Relaxed structures: P63/mmc MoTe2(0001) on P42/mnm TiO2(100)

5 cells of MoTe2(0001) on 4 of TiO2(100), with [1-100] along [001]; the film is strained by +3.5% and −3.7% in the plane and +0.2% along its normal. The learned potential PET-MAD placed the film on the substrate, for up to three pairs of terminations. DFT then relaxed up to 6 Å on each side of the interface, with the rest of the substrate held and the rest of the film rigid, and the same atoms of each slab alone.

The interface (20 Mo, 64 O, 40 Te and 32 Ti atoms), relaxed in r2SCAN+rVV10:
156
Lattice="-5.9148 0 0 -2.9574 -9.175 0 0 0 60.48" pbc="T T F"
O -5.917 -7.46 7.387
O -2.959 -7.46 7.387
O -5.917 -2.873 7.387
O -2.959 -2.873 7.387
Ti -7.397 -6.964 8.362
Ti -4.44 -6.964 8.362
Ti -4.44 -2.377 8.362
Ti -1.482 -2.377 8.362
O -5.912 -5.762 9.144
O -2.955 -5.762 9.144
O -5.912 -1.175 9.144
O -2.955 -1.175 9.144
O -7.393 -8.17 9.731
O -4.435 -8.17 9.731
O -4.435 -3.583 9.731
O -1.478 -3.583 9.731
Ti -5.925 -4.62 10.604
Ti -2.967 -4.62 10.604
Ti -5.925 -0.033 10.604
Ti -2.967 -0.033 10.604
O -7.394 -5.435 11.499
O -4.437 -5.435 11.499
O -4.437 -0.848 11.499
O -1.479 -0.848 11.499
O -5.914 -7.725 12.013
O -2.957 -7.725 12.013
O -5.914 -3.138 12.013
O -2.957 -3.138 12.013
Ti -7.393 -6.881 12.917
Ti -4.436 -6.881 12.917
Ti -4.436 -2.294 12.917
Ti -1.479 -2.294 12.917
O -5.915 -5.983 13.815
O -2.957 -5.983 13.815
O -5.915 -1.396 13.815
O -2.957 -1.396 13.815
O -7.393 -8.277 14.313
O -4.436 -8.277 14.313
O -4.436 -3.689 14.313
O -1.479 -3.689 14.313
Ti -5.915 -4.588 15.211
Ti -2.957 -4.588 15.211
Ti -2.957 0 15.211
Ti 0 0 15.211
O -7.394 -5.485 16.109
O -4.436 -5.485 16.109
O -4.436 -0.898 16.109
O -1.479 -0.898 16.109
O -5.915 -7.779 16.607
O -2.957 -7.779 16.607
O -5.915 -3.192 16.607
O -2.957 -3.192 16.607
Ti -7.393 -6.881 17.505
Ti -4.436 -6.881 17.505
Ti -4.436 -2.294 17.505
Ti -1.479 -2.294 17.505
O -5.915 -5.983 18.403
O -2.957 -5.983 18.403
O -5.915 -1.396 18.403
O -2.957 -1.396 18.403
O -7.393 -8.277 18.901
O -4.436 -8.277 18.901
O -4.436 -3.689 18.901
O -1.479 -3.689 18.901
Ti -5.915 -4.588 19.799
Ti -2.957 -4.588 19.799
Ti -2.957 0 19.799
Ti 0 0 19.799
O -7.394 -5.445 20.699
O -4.437 -5.446 20.7
O -4.436 -0.858 20.699
O -1.479 -0.858 20.699
O -5.915 -7.742 21.223
O -2.959 -7.742 21.223
O -5.915 -3.154 21.222
O -2.958 -3.156 21.223
Ti -7.394 -6.906 22.11
Ti -4.437 -6.906 22.109
Ti -4.435 -2.318 22.109
Ti -1.479 -2.319 22.109
O -5.917 -5.869 22.976
O -2.959 -5.867 22.966
O -5.916 -1.28 22.967
O -2.959 -1.281 22.971
O -7.399 -8.061 23.57
O -4.435 -8.061 23.572
O -4.442 -3.473 23.572
O -1.477 -3.473 23.57
Ti -2.961 -4.661 24.338
Ti -5.918 -0.079 24.34
Ti -5.918 -4.666 24.354
Ti -2.96 -0.076 24.351
O -7.404 -5.188 25.314
O -4.433 -5.192 25.312
O -4.439 -0.603 25.313
O -1.483 -0.608 25.31
Te -5.931 -7.692 28.206
Te -2.971 -5.87 28.231
Te -5.929 -4.008 28.227
Te -2.974 -2.196 28.205
Te -5.929 -0.345 28.249
Mo -7.927 -7.688 30.023
Mo -4.982 -5.862 30.008
Mo -2.026 -4.019 30.011
Mo -4.97 -2.186 30.017
Mo -2.034 -0.355 30.011
Te -5.924 -7.693 31.808
Te -2.976 -5.855 31.805
Te -5.931 -4.024 31.8
Te -2.97 -2.189 31.809
Te -5.934 -0.353 31.804
Te -7.964 -7.687 35.294
Te -5.006 -5.852 35.294
Te -2.049 -4.017 35.294
Te -5.006 -2.182 35.294
Te -2.049 -0.347 35.294
Mo -5.96 -7.688 37.089
Mo -3.003 -5.853 37.089
Mo -5.96 -4.018 37.089
Mo -3.003 -2.183 37.089
Mo -5.96 -0.348 37.089
Te -7.962 -7.689 38.887
Te -5.005 -5.854 38.887
Te -2.047 -4.019 38.887
Te -5.005 -2.184 38.887
Te -2.047 -0.349 38.887
Te -5.959 -7.691 42.437
Te -3.002 -5.856 42.437
Te -5.959 -4.021 42.437
Te -3.002 -2.186 42.437
Te -5.959 -0.351 42.437
Mo -7.962 -7.69 44.234
Mo -5.005 -5.855 44.234
Mo -2.048 -4.02 44.234
Mo -5.005 -2.185 44.234
Mo -2.048 -0.35 44.234
Te -5.958 -7.691 46.029
Te -3 -5.856 46.029
Te -5.958 -4.021 46.029
Te -3 -2.186 46.029
Te -5.958 -0.351 46.029
Te -7.977 -7.683 49.524
Te -5.019 -5.848 49.524
Te -2.062 -4.013 49.524
Te -5.019 -2.178 49.524
Te -2.062 -0.343 49.524
Mo -5.972 -7.682 51.319
Mo -3.015 -5.847 51.319
Mo -5.972 -4.012 51.319
Mo -3.015 -2.177 51.319
Mo -5.972 -0.342 51.319
Te -7.974 -7.685 53.112
Te -5.016 -5.85 53.112
Te -2.059 -4.015 53.112
Te -5.016 -2.18 53.112
Te -2.059 -0.345 53.112

The strained slab of P63/mmc MoTe2(0001) alone (20 Mo and 40 Te atoms), relaxed in r2SCAN+rVV10:
60
Lattice="-5.9148 0 0 -2.9574 -9.175 0 0 0 38.4" pbc="T T F"
Te -5.94 -7.671 6.745
Te -2.982 -5.836 6.745
Te -5.94 -4.001 6.745
Te -2.982 -2.166 6.745
Te -5.94 -0.331 6.745
Mo -7.946 -7.67 8.536
Mo -4.988 -5.835 8.536
Mo -2.031 -4 8.536
Mo -4.988 -2.165 8.536
Mo -2.031 -0.33 8.536
Te -5.94 -7.671 10.33
Te -2.982 -5.836 10.33
Te -5.94 -4.001 10.33
Te -2.982 -2.166 10.33
Te -5.94 -0.331 10.33
Te -7.955 -7.663 13.837
Te -4.997 -5.828 13.837
Te -2.04 -3.993 13.837
Te -4.997 -2.158 13.837
Te -2.04 -0.323 13.837
Mo -5.951 -7.663 15.633
Mo -2.994 -5.829 15.633
Mo -5.951 -3.994 15.633
Mo -2.994 -2.159 15.633
Mo -5.951 -0.324 15.633
Te -7.953 -7.665 17.43
Te -4.996 -5.83 17.43
Te -2.038 -3.995 17.43
Te -4.996 -2.16 17.43
Te -2.038 -0.325 17.43
Te -5.95 -7.667 20.981
Te -2.993 -5.832 20.981
Te -5.95 -3.997 20.981
Te -2.993 -2.162 20.981
Te -5.95 -0.327 20.981
Mo -7.953 -7.666 22.777
Mo -4.996 -5.831 22.777
Mo -2.039 -3.996 22.777
Mo -4.996 -2.161 22.777
Mo -2.039 -0.326 22.777
Te -5.949 -7.667 24.573
Te -2.991 -5.832 24.573
Te -5.949 -3.997 24.573
Te -2.991 -2.162 24.573
Te -5.949 -0.327 24.573
Te -7.968 -7.659 28.068
Te -5.01 -5.824 28.068
Te -2.053 -3.989 28.068
Te -5.01 -2.154 28.068
Te -2.053 -0.319 28.068
Mo -5.963 -7.658 29.862
Mo -3.006 -5.823 29.862
Mo -5.963 -3.988 29.862
Mo -3.006 -2.153 29.862
Mo -5.963 -0.318 29.862
Te -7.965 -7.661 31.655
Te -5.007 -5.826 31.655
Te -2.05 -3.991 31.655
Te -5.007 -2.156 31.655
Te -2.05 -0.321 31.655
